Relaxed structures: I-42d CuGaS2(101) on P-4m2 InGaP2(100) [zincblende (110)]

3 cells of CuGaS2(101) on 4 of InGaP2(100), with [13-1] along [021]; the film is strained by +0.1% and −2.7% in the plane and +1.1% along its normal. The learned potential PET-MAD placed the film on the substrate, for up to three pairs of terminations. DFT then relaxed up to 6 Å on each side of the interface, with the rest of the substrate held and the rest of the film rigid, and the same atoms of each slab alone.

The interface (30 Cu, 54 Ga, 24 In, 48 P and 60 S atoms), relaxed in r2SCAN+rVV10:
216
Lattice="7.9693 5.7092 0 -7.9693 5.7092 0 0 0 60.48" pbc="T T F"
P -1.998 3.951 6.951
P 1.987 3.951 6.951
P -1.998 9.66 6.951
P 1.987 9.66 6.951
In -3.991 5.305 7.517
In -0.006 5.305 7.517
In 3.978 5.305 7.517
In -0.006 11.014 7.517
P 0.001 1.534 9.09
Ga -1.99 2.845 9.061
Ga 1.994 2.845 9.061
P -3.984 7.243 9.09
P 0.001 7.243 9.09
P 3.986 7.243 9.09
Ga -1.99 8.554 9.061
Ga 1.994 8.554 9.061
P -1.993 4.134 11.09
P 1.992 4.134 11.09
In -3.984 5.697 11.122
In 0.001 5.697 11.122
In 3.986 5.697 11.122
P -1.993 9.843 11.09
P 1.992 9.843 11.09
In 0.001 11.406 11.122
P 0 1.548 13.091
Ga -1.992 2.855 13.091
Ga 1.992 2.855 13.091
P -3.985 7.257 13.091
P 0 7.257 13.091
P 3.985 7.257 13.091
Ga -1.992 8.564 13.091
Ga 1.992 8.564 13.091
In 0 0 15.083
P -1.992 4.161 15.083
P 1.992 4.161 15.083
In -3.985 5.709 15.083
In 0 5.709 15.083
In 3.985 5.709 15.083
P -1.992 9.87 15.083
P 1.992 9.87 15.083
P 0 1.548 17.076
Ga -1.992 2.855 17.076
Ga 1.992 2.855 17.076
P -3.985 7.257 17.076
P 0 7.257 17.076
P 3.985 7.257 17.076
Ga -1.992 8.564 17.076
Ga 1.992 8.564 17.076
In 0 0 19.068
P -1.992 4.161 19.068
P 1.992 4.161 19.068
In -3.985 5.709 19.068
In 0 5.709 19.068
In 3.985 5.709 19.068
P -1.992 9.87 19.068
P 1.992 9.87 19.068
P 0 1.548 21.06
Ga -1.992 2.855 21.06
Ga 1.992 2.855 21.06
P -3.985 7.257 21.06
P 0 7.257 21.06
P 3.985 7.257 21.06
Ga -1.992 8.564 21.06
Ga 1.992 8.564 21.06
In 0 0 23.053
P -1.992 4.161 23.053
P 1.992 4.161 23.053
In -3.985 5.709 23.053
In 0 5.709 23.053
In 3.985 5.709 23.053
P -1.992 9.87 23.053
P 1.992 9.87 23.053
Ga -2.024 2.837 25.022
Ga 1.993 2.792 24.991
P 0.021 7.268 25.027
Ga -1.973 8.558 25.019
Ga 2.006 8.594 25.036
P -0.023 1.529 25.085
P -3.964 7.248 25.069
P 3.967 7.225 25.081
In 0.02 5.601 26.932
P 1.982 4.052 26.968
P -2.049 4.192 26.969
P -5.962 4.325 26.993
P -1.945 9.879 26.998
In 3.945 5.601 27.06
In -0.045 0.105 27.205
In -3.922 5.845 27.191
Ga 2.067 8.252 28.444
Ga -1.691 8.428 28.82
Ga -2.181 2.811 28.865
P 0.175 7.063 28.932
Ga 2.034 2.811 28.98
P 3.913 7.087 29.09
P -0.158 1.652 29.252
P -3.85 7.399 29.253
Cu 0.511 5.754 30.631
Cu -4.255 5.801 30.694
Cu 6.522 6.121 30.683
S -3.226 3.843 30.823
S -1.117 9.603 30.86
S 1.694 3.947 30.988
Cu 3.279 7.779 31.25
Cu -2.577 7.772 31.272
Cu 0.406 1.986 31.48
S -6.1 6 32.028
S 4.617 6.123 32.146
S -1.002 6.207 32.212
Ga 0.437 9.953 32.504
Ga 3.204 4.391 32.633
Ga -2.123 4.311 32.732
S 1.883 8.261 33.038
S -0.766 2.584 33.324
S -3.547 8.296 33.279
Ga -4.855 6.527 33.878
Ga 0.511 6.615 33.858
Ga 5.872 6.55 33.965
S 1.872 4.893 34.437
S -0.738 10.497 34.43
S -3.494 4.807 34.489
Cu -2.171 8.825 35.015
Cu 3.068 8.784 34.951
Cu 0.556 3.162 35.071
S 1.835 1.389 35.668
S -0.799 7.111 35.657
S 4.495 7.112 35.672
Cu -7.466 5.356 36.243
Cu -2.153 5.356 36.243
Cu 3.16 5.356 36.243
S -0.784 3.642 36.845
S 4.529 3.642 36.845
S 1.873 9.352 36.845
Ga -2.138 1.921 37.432
Ga -4.794 7.63 37.432
Ga 0.519 7.63 37.432
S -3.441 5.907 38.035
S 1.872 5.907 38.035
S 7.185 5.907 38.035
Ga -4.794 4.187 38.644
Ga 0.519 4.187 38.644
Ga 5.832 4.187 38.644
S 1.872 2.462 39.232
S -0.784 8.171 39.232
S 4.529 8.171 39.232
Cu 0.496 0.753 39.829
Cu -2.161 6.462 39.829
Cu 3.152 6.462 39.829
S -6.105 4.742 40.428
S -0.792 4.742 40.428
S 4.521 4.742 40.428
Cu -2.153 3.021 41.025
Cu 3.16 3.021 41.025
Cu 0.504 8.73 41.025
S -0.784 1.307 41.627
S -3.44 7.016 41.627
S 1.873 7.016 41.627
Ga -4.794 5.294 42.214
Ga 0.519 5.294 42.214
Ga 5.832 5.294 42.214
S -3.441 3.571 42.817
S 1.872 3.571 42.817
S -0.785 9.28 42.817
Ga 0.519 1.851 43.427
Ga -2.137 7.56 43.427
Ga 3.175 7.56 43.427
S -6.097 5.835 44.014
S -0.784 5.835 44.014
S 4.529 5.835 44.014
Cu -2.16 4.126 44.611
Cu 3.152 4.126 44.611
Cu 0.496 9.836 44.611
S -0.792 2.406 45.211
S -3.448 8.115 45.211
S 1.865 8.115 45.211
Cu -4.809 6.394 45.807
Cu 0.504 6.394 45.807
Cu 5.817 6.394 45.807
S -3.44 4.68 46.409
S 1.873 4.68 46.409
S -0.784 10.389 46.409
Ga 0.519 2.958 46.996
Ga -2.137 8.668 46.996
Ga 3.175 8.668 46.996
S -6.098 6.945 47.6
S -0.785 6.945 47.6
S 4.528 6.945 47.6
Ga -2.137 5.225 48.209
Ga 3.176 5.225 48.209
Ga 0.519 10.934 48.209
S -0.794 3.487 48.788
S 4.519 3.487 48.788
S 1.862 9.196 48.788
Cu -2.124 1.745 49.415
Cu -4.781 7.454 49.415
Cu 0.532 7.454 49.415
S -3.441 5.714 50.001
S 1.872 5.714 50.001
S 7.185 5.714 50.001
Cu -4.907 4.052 50.639
Cu 0.406 4.052 50.639
Cu -2.251 9.761 50.639
S 1.781 2.286 51.124
S -0.876 7.995 51.124
S 4.437 7.995 51.124
Ga 0.524 0.477 51.848
Ga -2.132 6.186 51.848
Ga 3.181 6.186 51.848
Ga -1.767 2.635 52.432
Ga 3.546 2.635 52.432
Ga 0.89 8.345 52.432
S -6.037 4.574 52.544
S -0.724 4.574 52.544
S 4.589 4.574 52.544
S -0.814 1.038 53.551
S -3.47 6.747 53.551
S 1.843 6.747 53.551

The strained slab of I-42d CuGaS2(101) alone (30 Cu, 30 Ga and 60 S atoms), relaxed in r2SCAN+rVV10:
120
Lattice="7.9693 5.7092 0 -7.9693 5.7092 0 0 0 36" pbc="T T F"
S -3.124 3.7 6.51
S 2.189 3.7 6.51
S -0.467 9.409 6.511
Cu -4.71 4.985 7.033
Cu 0.603 4.984 7.033
Cu 5.916 4.984 7.033
Cu 0.8 2.451 7.723
Cu -1.856 8.16 7.723
Cu 3.457 8.16 7.723
S -6.196 6.115 8.052
S -0.882 6.115 8.052
S 4.43 6.115 8.052
Ga -2.24 4.294 8.494
Ga 3.072 4.294 8.493
Ga 0.416 10.003 8.494
S -0.831 2.615 9.205
S -3.488 8.325 9.204
S 1.825 8.325 9.204
Ga -4.79 6.553 9.824
Ga 0.522 6.553 9.825
Ga 5.835 6.553 9.824
S -3.442 4.827 10.393
S 1.871 4.827 10.393
S -0.786 10.537 10.393
Cu 0.498 3.114 10.98
Cu -2.158 8.823 10.98
Cu 3.155 8.823 10.98
S 1.852 1.386 11.597
S -0.805 7.095 11.597
S 4.508 7.095 11.597
Cu -7.466 5.349 12.185
Cu -2.153 5.349 12.185
Cu 3.16 5.349 12.185
S -0.784 3.635 12.787
S 4.529 3.635 12.787
S 1.872 9.344 12.787
Ga -2.138 1.913 13.373
Ga -4.795 7.622 13.373
Ga 0.518 7.622 13.373
S -3.442 5.899 13.977
S 1.871 5.899 13.977
S 7.184 5.899 13.977
Ga -4.794 4.179 14.586
Ga 0.518 4.179 14.586
Ga 5.831 4.179 14.586
S 1.872 2.454 15.173
S -0.785 8.164 15.173
S 4.528 8.164 15.173
Cu 0.495 0.745 15.77
Cu -2.161 6.455 15.77
Cu 3.152 6.455 15.77
S -6.105 4.734 16.37
S -0.792 4.734 16.37
S 4.521 4.734 16.37
Cu -2.153 3.013 16.967
Cu 3.159 3.013 16.967
Cu 0.503 8.722 16.967
S -0.784 1.299 17.569
S -3.441 7.008 17.569
S 1.872 7.008 17.569
Ga -4.795 5.287 18.156
Ga 0.518 5.287 18.156
Ga 5.831 5.287 18.156
S -3.442 3.564 18.759
S 1.871 3.564 18.759
S -0.785 9.273 18.759
Ga 0.518 1.843 19.368
Ga -2.138 7.553 19.368
Ga 3.175 7.553 19.368
S -6.098 5.828 19.956
S -0.785 5.828 19.956
S 4.528 5.828 19.956
Cu -2.161 4.119 20.553
Cu 3.152 4.119 20.553
Cu 0.495 9.828 20.553
S -0.792 2.398 21.152
S -3.449 8.107 21.152
S 1.864 8.107 21.152
Cu -4.81 6.387 21.749
Cu 0.503 6.387 21.749
Cu 5.816 6.387 21.749
S -3.441 4.673 22.351
S 1.872 4.673 22.351
S -0.784 10.382 22.351
Ga 0.518 2.951 22.938
Ga -2.138 8.66 22.938
Ga 3.175 8.66 22.938
S -6.098 6.937 23.541
S -0.785 6.937 23.541
S 4.528 6.937 23.541
Ga -2.138 5.217 24.151
Ga 3.175 5.217 24.151
Ga 0.518 10.926 24.151
S -0.795 3.479 24.73
S 4.518 3.479 24.73
S 1.862 9.188 24.73
Cu -2.125 1.737 25.357
Cu -4.782 7.447 25.357
Cu 0.531 7.447 25.357
S -3.441 5.706 25.943
S 1.871 5.706 25.943
S 7.184 5.706 25.943
Cu -4.908 4.045 26.58
Cu 0.405 4.045 26.58
Cu -2.252 9.754 26.58
S 1.78 2.278 27.065
S -0.876 7.988 27.065
S 4.437 7.988 27.065
Ga 0.523 0.469 27.79
Ga -2.133 6.178 27.79
Ga 3.18 6.178 27.79
Ga -1.767 2.628 28.373
Ga 3.545 2.628 28.373
Ga 0.889 8.337 28.373
S -6.038 4.567 28.486
S -0.725 4.567 28.486
S 4.588 4.567 28.486
S -0.814 1.03 29.492
S -3.471 6.74 29.492
S 1.842 6.74 29.492

The interface (30 Cu, 54 Ga, 24 In, 48 P and 60 S atoms), relaxed in r2SCAN+rVV10:
216
Lattice="7.9693 5.7092 0 -7.9693 5.7092 0 0 0 60.48" pbc="T T F"
P -0.005 1.449 6.823
P -3.989 7.159 6.823
P -0.005 7.159 6.823
P 3.98 7.159 6.823
Ga -1.996 2.497 7.517
Ga 1.989 2.497 7.517
Ga -1.996 8.206 7.517
Ga 1.989 8.206 7.517
In 0.002 0.016 8.96
In -3.983 5.725 8.96
In 0.002 5.725 8.96
In 3.986 5.725 8.96
P -1.992 4.179 9.135
P 1.992 4.179 9.135
P -1.992 9.888 9.135
P 1.992 9.888 9.135
P 0.002 1.523 11.044
P -3.983 7.232 11.044
P 0.002 7.232 11.044
P 3.986 7.232 11.044
Ga -1.99 2.837 11.108
Ga 1.995 2.837 11.108
Ga -1.99 8.547 11.108
Ga 1.995 8.547 11.108
In 0 0 13.067
P -1.992 4.161 13.067
P 1.992 4.161 13.067
In -3.985 5.709 13.067
In 0 5.709 13.067
In 3.985 5.709 13.067
P -1.992 9.87 13.067
P 1.992 9.87 13.067
P 0 1.548 15.059
Ga -1.992 2.855 15.059
Ga 1.992 2.855 15.059
P -3.985 7.257 15.059
P 0 7.257 15.059
P 3.985 7.257 15.059
Ga -1.992 8.564 15.059
Ga 1.992 8.564 15.059
In 0 0 17.051
P -1.992 4.161 17.051
P 1.992 4.161 17.051
In -3.985 5.709 17.051
In 0 5.709 17.051
In 3.985 5.709 17.051
P -1.992 9.87 17.051
P 1.992 9.87 17.051
P 0 1.548 19.044
Ga -1.992 2.855 19.044
Ga 1.992 2.855 19.044
P -3.985 7.257 19.044
P 0 7.257 19.044
P 3.985 7.257 19.044
Ga -1.992 8.564 19.044
Ga 1.992 8.564 19.044
In 0 0 21.036
P -1.992 4.161 21.036
P 1.992 4.161 21.036
In -3.985 5.709 21.036
In 0 5.709 21.036
In 3.985 5.709 21.036
P -1.992 9.87 21.036
P 1.992 9.87 21.036
P 0 1.548 23.028
Ga -1.992 2.855 23.028
Ga 1.992 2.855 23.028
P -3.985 7.257 23.028
P 0 7.257 23.028
P 3.985 7.257 23.028
Ga -1.992 8.564 23.028
Ga 1.992 8.564 23.028
P -1.995 4.213 24.948
P 1.972 4.135 25.045
In 3.966 5.663 24.985
P 2.018 9.884 24.981
In -0.001 11.369 24.969
In 0.011 5.748 25.066
In -3.986 5.777 25.079
P -2.004 9.839 25.057
Ga -1.983 2.795 26.81
P 0.011 1.53 26.921
P 3.979 7.263 26.92
Ga 2.026 8.579 26.947
Ga 1.94 2.887 27.101
P -0.013 7.325 27.093
Ga -1.995 8.634 27.147
P -3.98 7.294 27.167
P -1.912 3.853 28.837
In -3.857 5.398 28.845
In 0.116 11.319 28.789
In -0.081 5.542 28.869
In 3.929 5.69 28.853
P 2.027 9.767 28.958
P 1.965 4.133 29.109
P 5.954 4.269 29.173
Cu -1.159 2.686 30.526
Cu 1.909 8.442 30.677
Cu -2.882 8.654 30.759
S -1.98 6.583 30.853
S 0.175 1.009 31.071
S 3.084 6.636 31.08
Cu 1.761 4.729 31.398
Cu -1.149 10.481 31.419
Cu -3.295 5.152 31.899
S 3.233 3.084 32.144
S 0.355 8.892 32.231
S -2.329 3.181 32.382
Ga 1.701 1.452 32.678
Ga -0.886 7.066 32.793
Ga 4.349 7.085 32.87
S 0.492 5.295 33.26
S -4.959 5.408 33.331
S 5.728 5.349 33.375
Ga -0.876 3.643 34.049
Ga 4.417 3.603 34.018
Ga 1.713 9.352 33.999
S 0.477 1.914 34.575
S -2.191 7.577 34.6
S 3.037 7.622 34.646
Cu -3.623 5.885 35.124
Cu 1.688 5.853 35.127
Cu 7.043 5.916 35.141
S -2.226 4.189 35.796
S 3.092 4.167 35.78
S 0.421 9.901 35.79
Cu 1.745 2.433 36.372
Cu -0.912 8.142 36.372
Cu 4.401 8.142 36.372
S -4.856 6.428 36.974
S 0.457 6.428 36.974
S 5.77 6.428 36.974
Ga -6.21 4.707 37.561
Ga -0.897 4.707 37.561
Ga 4.416 4.707 37.561
S 0.456 2.984 38.164
S -2.2 8.693 38.164
S 3.113 8.693 38.164
Ga -0.896 1.264 38.773
Ga -3.553 6.973 38.773
Ga 1.76 6.973 38.773
S -2.199 5.248 39.361
S 3.113 5.248 39.361
S 0.457 10.957 39.361
Cu -3.576 3.539 39.958
Cu 1.737 3.539 39.958
Cu -0.92 9.248 39.958
S -2.207 1.818 40.557
S -4.864 7.528 40.557
S 0.449 7.528 40.557
Cu -6.225 5.807 41.154
Cu -0.912 5.807 41.154
Cu 4.401 5.807 41.154
S -4.856 4.093 41.756
S 0.457 4.093 41.756
S -2.199 9.802 41.756
Ga -0.897 2.371 42.343
Ga -3.553 8.08 42.343
Ga 1.76 8.08 42.343
S 0.456 0.648 42.947
S -2.2 6.357 42.947
S 3.113 6.357 42.947
Ga -3.553 4.637 43.556
Ga 1.76 4.637 43.556
Ga -0.896 10.346 43.556
S -2.2 2.912 44.143
S 3.113 2.912 44.143
S 0.457 8.621 44.143
Cu -6.232 6.912 44.74
Cu -0.92 6.912 44.74
Cu 4.393 6.912 44.74
S -4.864 5.192 45.34
S 0.449 5.192 45.34
S 5.762 5.192 45.34
Cu -0.912 3.471 45.937
Cu 4.401 3.471 45.937
Cu 1.745 9.18 45.937
S 0.457 1.757 46.539
S -2.199 7.466 46.539
S 3.114 7.466 46.539
Ga -3.553 5.744 47.125
Ga 1.76 5.744 47.125
Ga 7.073 5.744 47.125
S -2.2 4.021 47.729
S 3.113 4.021 47.729
S 0.456 9.731 47.729
Ga 1.76 2.301 48.338
Ga -0.896 8.011 48.338
Ga 4.416 8.011 48.338
S -4.866 6.273 48.917
S 0.447 6.273 48.917
S 5.76 6.273 48.917
Cu -6.197 4.531 49.544
Cu -0.884 4.531 49.544
Cu 4.429 4.531 49.544
S 0.457 2.79 50.13
S -2.2 8.5 50.13
S 3.113 8.5 50.13
Cu -1.01 1.129 50.768
Cu -3.667 6.838 50.768
Cu 1.646 6.838 50.768
S -2.291 5.072 51.253
S 3.022 5.072 51.253
S 0.365 10.781 51.253
Ga -3.548 3.263 51.977
Ga 1.765 3.263 51.977
Ga -0.891 8.972 51.977
Ga -5.839 5.421 52.561
Ga -0.526 5.421 52.561
Ga 4.787 5.421 52.561
S -2.14 1.651 52.673
S -4.796 7.36 52.673
S 0.517 7.36 52.673
S -4.886 3.824 53.68
S 0.427 3.824 53.68
S -2.229 9.533 53.68

The interface (30 Cu, 54 Ga, 24 In, 48 P and 60 S atoms), relaxed in r2SCAN+rVV10:
216
Lattice="7.9693 5.7092 0 -7.9693 5.7092 0 0 0 60.48" pbc="T T F"
P -0.005 1.449 6.839
P -3.989 7.159 6.839
P -0.005 7.159 6.839
P 3.98 7.159 6.839
Ga -1.996 2.497 7.534
Ga 1.989 2.497 7.534
Ga -1.996 8.206 7.534
Ga 1.989 8.206 7.534
In 0.002 0.016 8.976
In -3.983 5.725 8.976
In 0.002 5.725 8.976
In 3.986 5.725 8.976
P -1.992 4.179 9.151
P 1.992 4.179 9.151
P -1.992 9.888 9.151
P 1.992 9.888 9.151
P 0.002 1.523 11.06
Ga -1.99 2.837 11.125
Ga 1.995 2.837 11.125
P -3.983 7.232 11.06
P 0.002 7.232 11.06
P 3.986 7.232 11.06
Ga -1.99 8.547 11.125
Ga 1.995 8.547 11.125
In 0 0 13.083
P -1.992 4.161 13.083
P 1.992 4.161 13.083
In -3.985 5.709 13.083
In 0 5.709 13.083
In 3.985 5.709 13.083
P -1.992 9.87 13.083
P 1.992 9.87 13.083
P 0 1.548 15.076
Ga -1.992 2.855 15.076
Ga 1.992 2.855 15.076
P -3.985 7.257 15.076
P 0 7.257 15.076
P 3.985 7.257 15.076
Ga -1.992 8.564 15.076
Ga 1.992 8.564 15.076
In 0 0 17.068
P -1.992 4.161 17.068
P 1.992 4.161 17.068
In -3.985 5.709 17.068
In 0 5.709 17.068
In 3.985 5.709 17.068
P -1.992 9.87 17.068
P 1.992 9.87 17.068
P 0 1.548 19.06
Ga -1.992 2.855 19.06
Ga 1.992 2.855 19.06
P -3.985 7.257 19.06
P 0 7.257 19.06
P 3.985 7.257 19.06
Ga -1.992 8.564 19.06
Ga 1.992 8.564 19.06
In 0 0 21.052
P -1.992 4.161 21.052
P 1.992 4.161 21.052
In -3.985 5.709 21.052
In 0 5.709 21.052
In 3.985 5.709 21.052
P -1.992 9.87 21.052
P 1.992 9.87 21.052
P 0 1.548 23.045
Ga -1.992 2.855 23.045
Ga 1.992 2.855 23.045
P -3.985 7.257 23.045
P 0 7.257 23.045
P 3.985 7.257 23.045
Ga -1.992 8.564 23.045
Ga 1.992 8.564 23.045
P -2.004 4.214 24.988
In -4.018 5.712 25.04
In 4.003 5.705 25.037
In 7.952 5.699 25.012
P -1.984 9.831 25.03
P 1.964 9.854 25.025
P 2.014 4.165 25.055
In 0.02 5.73 25.102
P 0.002 1.701 26.879
Ga -2.031 2.894 26.938
Ga 2.093 2.821 27.037
P 3.945 7.329 26.998
Ga 1.903 8.561 27.018
P -3.94 7.199 27.066
Ga -1.964 8.582 27.066
P 0.001 7.158 27.224
In 7.745 5.795 28.71
In 4.053 5.624 28.813
P 1.773 10.007 28.874
P -2.047 4.122 28.965
P -1.95 9.814 29.015
P 2.167 3.969 29.136
In -4.07 5.628 29.079
In 0.141 5.491 29.232
S 2.386 7.103 30.679
S -3.139 7.331 30.707
S -0.164 1.6 30.761
Ga 1.352 9.091 31.034
Ga -1.696 3.244 31.117
Ga 3.376 3.347 31.17
S 4.86 4.999 31.836
S -0.399 5.084 31.828
S -5.492 5.092 32.005
Ga -1.708 6.86 32.422
Ga 3.615 6.708 32.533
Ga 1.034 0.998 32.573
S -0.251 8.587 32.752
S -2.973 2.784 32.962
S 2.254 2.848 33.087
Cu -1.667 10.194 33.539
Cu 0.925 4.609 33.615
Cu -4.214 4.521 33.763
S -0.378 0.53 34.271
S -2.956 6.334 34.253
S 2.261 6.327 34.295
Cu 0.846 8.097 34.708
Cu -1.7 2.311 34.794
Cu -4.346 8.048 34.816
S -0.345 4.031 35.417
S 5.006 4.045 35.4
S 2.318 9.721 35.434
Ga -6.98 5.761 36.024
Ga -1.662 5.774 36.028
Ga 3.643 5.766 36.016
S 2.332 1.797 36.609
S -0.324 7.506 36.609
S 4.989 7.506 36.609
Ga -4.333 3.517 37.218
Ga 0.979 3.517 37.218
Ga -1.677 9.226 37.218
S -2.98 5.242 37.806
S 2.333 5.242 37.806
S -0.324 10.951 37.806
Cu -1.7 1.242 38.403
Cu -4.357 6.951 38.403
Cu 0.956 6.951 38.403
S -0.331 2.962 39.002
S -2.988 8.672 39.002
S 2.325 8.672 39.002
Cu -1.692 4.683 39.599
Cu 3.621 4.683 39.599
Cu 0.964 10.393 39.599
S -5.636 6.397 40.201
S -0.324 6.397 40.201
S 4.989 6.397 40.201
Ga 0.979 2.41 40.788
Ga -1.677 8.119 40.788
Ga 3.636 8.119 40.788
S -2.981 4.133 41.392
S 2.332 4.133 41.392
S -0.324 9.842 41.392
Ga -4.333 5.853 42.001
Ga 0.979 5.853 42.001
Ga 6.292 5.853 42.001
S -0.324 1.869 42.588
S -2.98 7.578 42.588
S 2.333 7.578 42.588
Cu -1.7 3.578 43.185
Cu 3.613 3.578 43.185
Cu 0.956 9.287 43.185
S -5.644 5.298 43.785
S -0.331 5.298 43.785
S 4.981 5.298 43.785
Cu 0.964 1.31 44.382
Cu -1.692 7.019 44.382
Cu 3.62 7.019 44.382
S -2.98 3.024 44.984
S 2.333 3.024 44.984
S -0.324 8.733 44.984
Ga -4.334 4.746 45.57
Ga 0.979 4.746 45.57
Ga 6.292 4.746 45.57
S -0.324 0.759 46.174
S -2.981 6.469 46.174
S 2.332 6.469 46.174
Ga -1.677 2.479 46.783
Ga -4.333 8.189 46.783
Ga 0.979 8.189 46.783
S -5.637 4.205 47.37
S -0.324 4.205 47.37
S 4.989 4.205 47.37
Cu -7.013 5.913 47.967
Cu -1.7 5.913 47.967
Cu 3.613 5.914 47.967
S 2.325 1.925 48.567
S -0.331 7.634 48.567
S 4.981 7.634 48.567
Cu -4.346 3.653 49.166
Cu 0.966 3.653 49.166
Cu -1.69 9.362 49.166
S -2.974 5.37 49.766
S 2.339 5.37 49.766
S -0.317 11.08 49.766
Ga -1.66 1.389 50.343
Ga -4.317 7.098 50.343
Ga 0.996 7.098 50.343
S -0.361 3.158 50.945
S -3.017 8.867 50.945
S 2.296 8.867 50.945
Ga -1.763 4.835 51.671
Ga 3.55 4.835 51.671
Ga 0.893 10.544 51.671
S -5.74 6.675 52.094
S -0.428 6.675 52.094
S 4.885 6.675 52.094
Cu -4.034 3.012 52.432
Cu 1.278 3.012 52.432
Cu -1.378 8.721 52.432
Cu -4.245 5.539 53.089
Cu 1.068 5.539 53.089
Cu 6.381 5.539 53.089
S -2.658 4.265 53.65
S 2.654 4.265 53.65
S -0.002 9.975 53.65

The strained slab of I-42d CuGaS2(101) alone (30 Cu, 30 Ga and 60 S atoms), relaxed in r2SCAN+rVV10:
120
Lattice="7.9693 5.7092 0 -7.9693 5.7092 0 0 0 36" pbc="T T F"
S -0.353 1.612 6.497
S -3.01 7.321 6.497
S 2.304 7.321 6.497
S -5.582 5.14 7.537
S -0.269 5.14 7.537
S 5.044 5.14 7.537
Ga -1.327 3.207 7.607
Ga 3.986 3.207 7.607
Ga 1.33 8.916 7.607
Ga 0.97 1.044 8.205
Ga -1.687 6.753 8.205
Ga 3.626 6.753 8.205
S -3.079 2.856 8.926
S 2.234 2.856 8.926
S -0.422 8.565 8.926
Cu -4.422 4.631 9.429
Cu 0.891 4.631 9.429
Cu 6.204 4.631 9.429
S -0.324 0.584 10.057
S -2.981 6.294 10.057
S 2.332 6.294 10.057
Cu -1.686 2.316 10.635
Cu -4.343 8.025 10.635
Cu 0.97 8.025 10.635
S -0.337 4.05 11.266
S 4.976 4.05 11.266
S -5.65 4.05 11.266
Ga -6.996 5.784 11.853
Ga -1.683 5.784 11.853
Ga 3.63 5.784 11.853
S 2.33 1.804 12.454
S -0.327 7.513 12.454
S 4.986 7.513 12.454
Ga -4.336 3.524 13.063
Ga 0.977 3.524 13.063
Ga -1.679 9.233 13.063
S -2.982 5.249 13.65
S 2.33 5.249 13.65
S -0.326 10.958 13.65
Cu -1.703 1.248 14.247
Cu -4.359 6.958 14.247
Cu 0.954 6.958 14.247
S -0.334 2.969 14.847
S -2.99 8.678 14.847
S 2.323 8.678 14.847
Cu -1.695 4.69 15.444
Cu 3.618 4.69 15.444
Cu 0.962 10.399 15.444
S -5.639 6.404 16.046
S -0.326 6.404 16.046
S 4.987 6.404 16.046
Ga 0.977 2.416 16.633
Ga -1.68 8.126 16.633
Ga 3.633 8.126 16.633
S -2.983 4.139 17.236
S 2.33 4.139 17.236
S -0.327 9.849 17.236
Ga -4.336 5.859 17.845
Ga 0.977 5.86 17.845
Ga 6.29 5.859 17.845
S -0.326 1.875 18.433
S -2.982 7.585 18.433
S 2.33 7.585 18.433
Cu -1.703 3.584 19.03
Cu 3.61 3.584 19.03
Cu 0.954 9.293 19.03
S -5.647 5.305 19.629
S -0.334 5.305 19.629
S 4.979 5.305 19.629
Cu 0.962 1.316 20.226
Cu -1.695 7.026 20.226
Cu 3.618 7.026 20.226
S -2.982 3.03 20.828
S 2.331 3.03 20.828
S -0.326 8.74 20.828
Ga -4.336 4.752 21.415
Ga 0.977 4.752 21.415
Ga 6.29 4.752 21.415
S -0.327 0.766 22.018
S -2.983 6.475 22.018
S 2.33 6.475 22.018
Ga -1.679 2.486 22.628
Ga -4.336 8.195 22.628
Ga 0.977 8.195 22.628
S -5.639 4.211 23.215
S -0.326 4.211 23.215
S 4.987 4.211 23.215
Cu -7.016 5.92 23.812
Cu -1.703 5.92 23.812
Cu 3.61 5.92 23.812
S 2.323 1.931 24.411
S -0.334 7.64 24.411
S 4.979 7.64 24.411
Cu -4.349 3.659 25.01
Cu 0.964 3.659 25.01
Cu -1.692 9.369 25.01
S -2.976 5.377 25.61
S 2.337 5.377 25.61
S -0.32 11.086 25.61
Ga -1.663 1.395 26.187
Ga -4.319 7.104 26.187
Ga 0.994 7.104 26.187
S -0.363 3.164 26.79
S -3.02 8.873 26.79
S 2.293 8.874 26.79
Ga -1.765 4.841 27.515
Ga 3.547 4.841 27.515
Ga 0.891 10.551 27.515
S -5.743 6.681 27.939
S -0.43 6.681 27.939
S 4.883 6.681 27.939
Cu -4.037 3.018 28.277
Cu 1.276 3.018 28.277
Cu -1.38 8.728 28.277
Cu -4.247 5.545 28.933
Cu 1.066 5.545 28.933
Cu 6.379 5.545 28.933
S -2.661 4.272 29.494
S 2.652 4.272 29.494
S -0.004 9.981 29.494
